Relaxed structures from a DFT study of interstitial Co at the 30° Shockley partial in Si (Fd-3m)

They can include metastable forms and reference structures, such as a clean host or a free molecule. Learned potentials proposed many of the starting structures, and made any amorphous part.

The defect in the dipole's cell (CoSi576, charge +1, net moment 0.1 μB), relaxed in r2SCAN:
577
Lattice="20.5541 -18.8822 0.9265 19.5229 18.8822 -0.7957 0 0 15.3992" pbc="T T T"
Si 11.991 9.025 -0.321
Si 27.568 9.826 -0.263
Si 16.5 5.886 -0.153
Si 25.385 6.671 -0.175
Si 25.363 9.02 -0.185
Si 14.232 9.802 -0.206
Si 14.26 12.168 -0.186
Si 16.552 3.53 -0.086
Si 23.233 3.53 -0.071
Si 23.175 5.883 -0.126
Si 18.726 6.665 -0.125
Si 18.706 9.023 -0.141
Si 20.93 9.805 -0.136
Si 20.938 12.163 -0.108
Si 16.499 12.95 -0.121
Si 23.157 12.949 -0.134
Si 23.192 15.306 -0.067
Si 21.023 2.741 -0.047
Si 16.556 15.311 -0.047
Si 18.798 16.104 -0.021
Si 12.379 -0.409 0.14
Si 18.919 -0.396 0.081
Si 14.552 0.389 0.068
Si 21.125 0.387 0.062
Si 12.422 -2.776 0.266
Si 25.765 -2.744 0.252
Si 28.079 -6.674 0.4
Si 10.287 -6.03 0.436
Si 10.283 -3.723 0.436
Si 30.297 -3.48 0.434
Si 30.313 -5.864 0.498
Si 8.048 -6.725 0.555
Si 5.876 -2.772 0.669
Si 32.593 -2.863 0.786
Si 5.95 -0.391 0.846
Si 3.784 0.409 0.94
Si 39.547 -0.41 1.067
Si 37.354 0.395 1.123
Si 4.062 2.763 1.163
Si 6.33 3.53 1.242
Si 32.749 -0.604 1.309
Si 6.375 5.894 1.319
Co 33.009 1.58 1.394
Si 33.124 3.809 1.414
Si 33.135 6.095 1.491
Si 8.624 6.645 1.518
Si 30.95 2.877 1.631
Si 28.704 6.718 1.612
Si 28.689 9.056 1.634
Si 10.874 9.834 1.577
Si 9.184 -0.622 1.716
Si 10.948 2.694 1.679
Si 13.135 5.878 1.679
Si 26.508 5.896 1.738
Si 15.357 9.026 1.734
Si 24.254 9.799 1.749
Si 13.173 3.515 1.761
Si 26.558 3.543 1.792
Si 19.844 5.88 1.809
Si 15.367 6.664 1.757
Si 22.061 6.663 1.8
Si 22.038 9.017 1.786
Si 17.588 9.807 1.78
Si 24.254 12.149 1.773
Si 17.605 12.168 1.808
Si 19.834 12.952 1.825
Si 28.885 -0.353 1.937
Si 24.488 0.391 1.94
Si 17.682 2.744 1.862
Si 24.358 2.745 1.854
Si 19.9 3.525 1.867
Si 19.885 15.31 1.899
Si 22.11 16.106 1.88
Si 15.598 -0.399 2.041
Si 22.281 -0.398 1.977
Si 11.245 0.369 2.037
Si 17.805 0.391 2.003
Si 17.967 -16.121 2.1
Si 20.189 -15.321 2.08
Si 20.184 -3.531 2.112
Si 15.728 -2.752 2.128
Si 22.402 -2.751 2.117
Si 20.24 -12.962 2.153
Si 22.469 -12.178 2.168
Si 15.852 -12.123 2.203
Si 15.834 -9.78 2.232
Si 22.488 -9.818 2.198
Si 18.05 -9.012 2.194
Si 24.721 -9.039 2.244
Si 18.023 -6.661 2.18
Si 24.712 -6.675 2.221
Si 13.572 -5.902 2.244
Si 20.24 -5.885 2.17
Si 13.528 -3.549 2.193
Si 26.913 -3.52 2.216
Si 26.945 -5.887 2.299
Si 9.168 -2.881 2.327
Si 29.138 -2.69 2.297
Si 30.964 0.606 2.347
Si 29.198 -9.856 2.401
Si 11.386 -9.057 2.352
Si 11.374 -6.72 2.373
Si 31.448 -6.667 2.461
Si 6.942 -5.955 2.499
Si 6.96 -3.616 2.545
Si 33.701 -5.926 2.661
Si 33.75 -3.563 2.744
Si 7.253 0.367 2.696
Si 36.01 -2.779 2.812
Si 2.713 -0.407 2.857
Si 0.521 0.398 2.911
Si 36.266 -0.421 3.031
Si 34.101 0.392 3.129
Si 7.475 2.707 3.15
Si 34.163 2.777 3.289
Si 9.746 3.432 3.535
Si 29.828 3.688 3.542
Si 9.751 5.823 3.476
Si 29.793 6.005 3.54
Si 32.016 6.75 3.455
Si 11.991 9.026 3.531
Si 11.987 6.646 3.577
Si 14.231 9.805 3.649
Si 27.583 9.812 3.586
Si 14.318 2.736 3.727
Si 27.673 2.766 3.713
Si 16.495 5.882 3.698
Si 23.185 5.882 3.722
Si 18.721 6.664 3.726
Si 25.396 6.674 3.672
Si 18.706 9.022 3.708
Si 25.369 9.024 3.664
Si 20.93 9.806 3.713
Si 14.254 12.173 3.676
Si 20.944 12.165 3.74
Si 16.493 12.95 3.737
Si 23.166 12.951 3.713
Si 27.718 0.399 3.833
Si 21.031 2.742 3.801
Si 16.545 3.524 3.766
Si 23.241 3.527 3.776
Si 16.545 15.31 3.816
Si 23.214 15.309 3.778
Si 18.783 16.106 3.836
Si 18.96 -0.395 3.919
Si 25.541 -0.399 3.909
Si 14.44 0.386 3.949
Si 21.166 0.389 3.898
Si 21.274 -16.116 3.999
Si 16.857 -15.313 4.025
Si 23.515 -15.322 4.021
Si 19.061 -2.749 4.027
Si 12.226 -0.427 4.047
Si 16.915 -12.954 4.115
Si 23.575 -12.962 4.096
Si 19.136 -12.171 4.086
Si 19.147 -9.812 4.116
Si 21.371 -9.033 4.119
Si 21.353 -6.675 4.104
Si 16.906 -5.888 4.107
Si 23.579 -5.897 4.131
Si 16.851 -3.536 4.053
Si 23.53 -3.54 4.064
Si 12.415 -2.772 4.123
Si 25.751 -2.747 4.104
Si 25.817 -12.187 4.16
Si 25.844 -9.82 4.182
Si 14.717 -9.02 4.17
Si 14.695 -6.672 4.159
Si 28.094 -6.66 4.249
Si 12.505 -9.806 4.259
Si 28.084 -9.04 4.298
Si 10.244 -5.91 4.294
Si 30.332 -5.84 4.346
Si 10.224 -3.55 4.3
Si 30.346 -3.45 4.282
Si 8.045 -6.723 4.407
Si 5.917 -2.791 4.511
Si 6.129 -0.429 4.633
Si 32.627 -2.729 4.654
Si 3.921 0.392 4.743
Si 30.929 0.609 4.782
Si 32.983 -0.401 5.043
Si 39.479 -0.406 4.952
Si 37.281 0.396 5.019
Si 4.081 2.756 5.003
Si 6.344 3.52 5.076
Si 6.384 5.888 5.159
Si 33.123 3.61 5.253
Si 33.142 5.95 5.334
Si 30.929 2.865 5.405
Si 8.63 6.646 5.362
Si 10.873 9.841 5.427
Si 10.921 2.681 5.544
Si 13.126 5.867 5.532
Si 28.702 6.714 5.503
Si 28.69 9.054 5.504
Si 13.158 3.5 5.615
Si 26.554 3.545 5.636
Si 26.503 5.898 5.595
Si 15.361 6.656 5.608
Si 22.064 6.662 5.645
Si 15.355 9.02 5.583
Si 22.038 9.016 5.633
Si 17.588 9.802 5.63
Si 24.254 9.797 5.598
Si 24.249 12.146 5.627
Si 28.976 -0.366 5.708
Si 17.687 2.744 5.707
Si 24.354 2.744 5.708
Si 19.904 3.526 5.714
Si 19.846 5.881 5.656
Si 17.61 12.162 5.657
Si 19.838 12.951 5.672
Si 19.892 15.31 5.741
Si 22.119 16.108 5.72
Si 15.634 -0.399 5.846
Si 17.831 0.392 5.824
Si 24.455 0.39 5.83
Si 17.931 -16.116 5.947
Si 20.165 -15.32 5.928
Si 22.256 -0.401 5.853
Si 20.233 -12.961 6.005
Si 22.464 -12.175 6.02
Si 22.487 -9.815 6.048
Si 18.041 -9.024 6.046
Si 18.016 -6.671 6.035
Si 20.234 -5.891 6.023
Si 13.534 -3.552 6.042
Si 20.179 -3.535 5.965
Si 15.733 -2.753 5.97
Si 22.396 -2.754 5.97
Si 11.089 0.35 5.987
Si 15.827 -12.153 6.054
Si 15.825 -9.803 6.084
Si 24.721 -9.035 6.095
Si 24.716 -6.672 6.07
Si 13.576 -5.904 6.088
Si 26.95 -5.882 6.145
Si 26.919 -3.514 6.062
Si 29.155 -2.697 6.134
Si 29.201 -9.854 6.249
Si 11.384 -9.053 6.186
Si 11.376 -6.719 6.178
Si 31.445 -6.658 6.313
Si 9.143 -2.871 6.306
Si 6.936 -5.958 6.353
Si 6.942 -3.62 6.424
Si 33.69 -5.901 6.516
Si 33.729 -3.532 6.598
Si 7.088 0.396 6.648
Si 35.991 -2.767 6.674
Si 2.771 -0.404 6.652
Si 0.575 0.398 6.719
Si 36.154 -0.404 6.939
Si 9.14 -0.618 6.959
Si 7.446 2.725 7.02
Si 33.95 0.42 7.056
Si 34.157 2.782 7.169
Si 9.744 5.83 7.329
Si 32.031 6.717 7.28
Si 9.731 3.442 7.391
Si 29.848 3.553 7.399
Si 29.83 5.911 7.393
Si 11.983 6.648 7.427
Si 11.991 9.028 7.378
Si 27.569 9.822 7.434
Si 16.501 5.884 7.546
Si 25.386 6.669 7.524
Si 25.363 9.019 7.514
Si 14.231 9.807 7.494
Si 14.257 12.175 7.516
Si 27.846 0.418 7.643
Si 14.332 2.736 7.573
Si 27.661 2.764 7.562
Si 16.553 3.528 7.613
Si 23.233 3.529 7.626
Si 23.175 5.882 7.573
Si 18.726 6.665 7.575
Si 18.707 9.023 7.559
Si 20.93 9.805 7.562
Si 20.939 12.163 7.591
Si 23.157 12.949 7.565
Si 16.499 12.95 7.58
Si 23.192 15.306 7.632
Si 25.636 -0.397 7.735
Si 21.024 2.74 7.651
Si 16.557 15.31 7.656
Si 18.798 16.105 7.68
Si 21.277 -16.116 7.837
Si 12.379 -0.409 7.84
Si 18.919 -0.397 7.78
Si 14.552 0.389 7.767
Si 21.125 0.386 7.759
Si 16.857 -15.318 7.9
Si 23.52 -15.325 7.858
Si 23.579 -12.965 7.94
Si 19.131 -12.175 7.939
Si 16.842 -3.536 7.904
Si 23.534 -3.536 7.912
Si 19.052 -2.751 7.878
Si 16.909 -12.96 7.968
Si 25.822 -12.194 8.004
Si 19.147 -9.816 7.967
Si 25.844 -9.825 8.029
Si 14.709 -9.031 8.019
Si 21.371 -9.033 7.97
Si 14.684 -6.681 8.011
Si 21.357 -6.675 7.953
Si 16.895 -5.891 7.958
Si 23.583 -5.894 7.98
Si 12.422 -2.776 7.966
Si 25.761 -2.748 7.951
Si 12.495 -9.818 8.1
Si 28.083 -9.042 8.146
Si 28.088 -6.661 8.1
Si 10.287 -6.029 8.14
Si 10.282 -3.721 8.138
Si 30.329 -3.447 8.142
Si 30.323 -5.838 8.201
Si 8.048 -6.727 8.253
Si 5.875 -2.771 8.368
Si 32.598 -2.717 8.524
Si 5.948 -0.391 8.544
Si 3.782 0.41 8.638
Si 39.549 -0.409 8.768
Si 37.358 0.396 8.826
Si 4.058 2.764 8.86
Si 6.327 3.53 8.94
Si 32.824 -0.379 8.996
Si 6.375 5.894 9.017
Si 33.118 3.604 9.143
Si 33.135 5.944 9.188
Si 8.624 6.647 9.216
Si 28.701 6.721 9.313
Si 28.688 9.058 9.333
Si 10.874 9.837 9.275
Si 9.182 -0.619 9.414
Si 10.949 2.695 9.378
Si 30.909 2.872 9.362
Si 13.135 5.878 9.377
Si 26.507 5.896 9.439
Si 15.359 9.022 9.429
Si 24.254 9.799 9.448
Si 13.173 3.515 9.46
Si 26.551 3.543 9.492
Si 19.844 5.88 9.509
Si 15.368 6.662 9.454
Si 22.062 6.662 9.499
Si 22.038 9.016 9.485
Si 17.589 9.807 9.48
Si 24.253 12.149 9.472
Si 17.606 12.168 9.509
Si 19.835 12.951 9.524
Si 28.833 -0.38 9.648
Si 24.48 0.39 9.641
Si 17.683 2.743 9.561
Si 24.353 2.744 9.554
Si 19.901 3.524 9.566
Si 19.886 15.31 9.599
Si 22.111 16.106 9.58
Si 15.599 -0.399 9.741
Si 22.275 -0.401 9.677
Si 11.244 0.37 9.736
Si 17.806 0.39 9.703
Si 17.96 -16.118 9.8
Si 20.184 -15.321 9.779
Si 20.18 -3.535 9.812
Si 15.727 -2.753 9.828
Si 22.398 -2.754 9.816
Si 20.239 -12.963 9.853
Si 15.822 -12.158 9.908
Si 22.468 -12.18 9.868
Si 15.823 -9.808 9.933
Si 22.487 -9.82 9.897
Si 18.039 -9.027 9.894
Si 24.719 -9.041 9.943
Si 18.017 -6.673 9.88
Si 24.709 -6.679 9.921
Si 13.572 -5.904 9.944
Si 20.235 -5.891 9.869
Si 13.528 -3.55 9.892
Si 26.903 -3.529 9.917
Si 26.94 -5.892 9.998
Si 9.167 -2.877 10.027
Si 29.126 -2.707 9.998
Si 30.893 0.612 9.972
Si 29.199 -9.853 10.099
Si 11.39 -9.065 10.054
Si 11.376 -6.726 10.073
Si 31.45 -6.662 10.158
Si 6.941 -5.955 10.197
Si 6.959 -3.616 10.243
Si 33.698 -5.907 10.357
Si 33.743 -3.539 10.433
Si 7.251 0.368 10.394
Si 36.011 -2.775 10.514
Si 2.714 -0.407 10.557
Si 0.522 0.398 10.613
Si 36.286 -0.421 10.744
Si 7.473 2.707 10.848
Si 34.12 0.375 10.859
Si 34.196 2.756 11.026
Si 32.032 6.711 11.134
Si 9.745 3.432 11.234
Si 9.751 5.823 11.175
Si 29.79 6.025 11.247
Si 11.991 9.024 11.227
Si 29.797 3.716 11.251
Si 11.986 6.645 11.275
Si 14.232 9.8 11.341
Si 27.581 9.815 11.284
Si 14.318 2.736 11.426
Si 27.658 2.768 11.418
Si 16.495 5.882 11.397
Si 23.184 5.882 11.422
Si 18.722 6.663 11.425
Si 25.394 6.675 11.371
Si 18.706 9.022 11.407
Si 25.368 9.026 11.363
Si 20.93 9.806 11.412
Si 14.257 12.165 11.359
Si 20.944 12.164 11.439
Si 16.493 12.952 11.436
Si 23.166 12.95 11.413
Si 27.699 0.4 11.543
Si 21.03 2.742 11.501
Si 16.546 3.524 11.465
Si 23.239 3.528 11.477
Si 16.546 15.314 11.516
Si 23.214 15.309 11.477
Si 18.786 16.105 11.535
Si 18.96 -0.395 11.62
Si 25.527 -0.4 11.613
Si 14.44 0.387 11.648
Si 21.166 0.388 11.601
Si 21.272 -16.117 11.698
Si 16.878 -15.319 11.75
Si 23.514 -15.323 11.72
Si 19.06 -2.75 11.727
Si 12.226 -0.426 11.746
Si 16.917 -12.961 11.815
Si 23.574 -12.963 11.796
Si 19.136 -12.174 11.787
Si 19.146 -9.816 11.816
Si 21.37 -9.035 11.819
Si 21.351 -6.677 11.803
Si 16.905 -5.892 11.806
Si 23.577 -5.899 11.83
Si 16.851 -3.538 11.752
Si 23.525 -3.542 11.764
Si 12.415 -2.772 11.822
Si 25.745 -2.748 11.803
Si 25.816 -12.189 11.86
Si 12.511 -9.836 11.95
Si 25.842 -9.822 11.881
Si 14.715 -9.029 11.867
Si 14.694 -6.678 11.857
Si 28.091 -6.664 11.948
Si 28.082 -9.043 11.997
Si 10.243 -5.908 11.99
Si 30.329 -5.847 12.044
Si 10.223 -3.548 11.998
Si 30.343 -3.459 11.982
Si 8.044 -6.721 12.105
Si 5.917 -2.791 12.21
Si 6.13 -0.429 12.333
Si 32.622 -2.73 12.352
Si 3.921 0.391 12.443
Si 30.933 0.608 12.429
Si 39.486 -0.409 12.658
Si 37.291 0.395 12.731
Si 4.081 2.755 12.702
Si 32.981 -0.4 12.771
Si 6.343 3.519 12.775
Si 6.383 5.887 12.859
Si 33.137 3.588 12.987
Si 33.146 5.933 13.034
Si 30.932 2.859 13.083
Si 8.629 6.643 13.061
Si 10.873 9.833 13.125
Si 10.92 2.681 13.243
Si 13.126 5.867 13.231
Si 28.698 6.728 13.206
Si 28.687 9.064 13.204
Si 13.158 3.5 13.314
Si 26.549 3.549 13.341
Si 26.502 5.901 13.294
Si 15.361 6.656 13.306
Si 22.063 6.663 13.345
Si 15.356 9.019 13.28
Si 22.038 9.016 13.334
Si 17.588 9.801 13.329
Si 24.253 9.797 13.298
Si 24.249 12.146 13.327
Si 28.987 -0.362 13.396
Si 17.687 2.745 13.408
Si 24.351 2.745 13.412
Si 19.903 3.527 13.414
Si 19.846 5.882 13.356
Si 17.61 12.162 13.354
Si 19.839 12.95 13.371
Si 19.894 15.308 13.441
Si 22.121 16.107 13.42
Si 15.633 -0.398 13.546
Si 17.831 0.393 13.524
Si 24.454 0.391 13.538
Si 20.176 -15.32 13.636
Si 22.255 -0.401 13.557
Si 17.949 -16.119 13.663
Si 20.235 -12.962 13.706
Si 22.464 -12.175 13.721
Si 22.487 -9.815 13.747
Si 18.04 -9.026 13.745
Si 18.016 -6.672 13.734
Si 20.234 -5.891 13.722
Si 13.534 -3.551 13.74
Si 20.179 -3.535 13.665
Si 15.733 -2.752 13.669
Si 22.395 -2.754 13.671
Si 11.089 0.35 13.686
Si 15.827 -12.158 13.754
Si 15.825 -9.807 13.783
Si 24.72 -9.036 13.794
Si 24.714 -6.673 13.769
Si 13.577 -5.903 13.784
Si 26.948 -5.884 13.844
Si 26.914 -3.516 13.761
Si 29.148 -2.698 13.825
Si 29.199 -9.858 13.948
Si 11.385 -9.054 13.869
Si 11.377 -6.72 13.87
Si 31.443 -6.668 14.009
Si 9.143 -2.871 14.004
Si 6.935 -5.957 14.053
Si 6.942 -3.62 14.123
Si 33.696 -5.931 14.201
Si 33.749 -3.573 14.259
Si 7.089 0.395 14.348
Si 35.991 -2.757 14.371
Si 2.775 -0.406 14.355
Si 0.581 0.397 14.422
Si 36.129 -0.386 14.643
Si 9.14 -0.618 14.659
Si 7.446 2.724 14.72
Si 33.911 0.396 14.822
Si 34.15 2.781 14.929
Si 9.744 5.829 15.029
Si 32.018 6.745 14.951
Si 9.731 3.441 15.091
Si 29.861 3.553 15.082
Si 29.829 5.912 15.087
Si 11.983 6.646 15.127
Si 27.869 0.427 15.339
Si 14.331 2.736 15.273
Si 27.67 2.771 15.26
Si 25.652 -0.393 15.436
Si 21.286 -16.117 15.54
Si 16.853 -15.33 15.611
Si 23.526 -15.326 15.56
Si 23.579 -12.966 15.64
Si 19.13 -12.175 15.638
Si 16.843 -3.533 15.603
Si 23.537 -3.533 15.612
Si 19.053 -2.75 15.578
Si 16.91 -12.967 15.664
Si 25.821 -12.197 15.704
Si 19.148 -9.815 15.666
Si 25.841 -9.829 15.729
Si 14.71 -9.024 15.714
Si 21.372 -9.032 15.669
Si 14.684 -6.675 15.708
Si 21.358 -6.673 15.652
Si 16.896 -5.887 15.657
Si 23.585 -5.892 15.679
Si 12.491 -9.795 15.791
Si 28.079 -9.051 15.846
